Relaxed crystal structures

ReFe4Co (P3), relaxed in r2SCAN:
{"group": "P3", "cell": {"a": 4.39, "c": 4.364}, "sites": [["Re", "1a", 0, 0, 0], ["Fe", "1b", "1/3", "2/3", 0.0334], ["Fe", "3d", 0.336, 0.3348, 0.5275], ["Co", "1c", "2/3", "1/3", 0.0364]]}
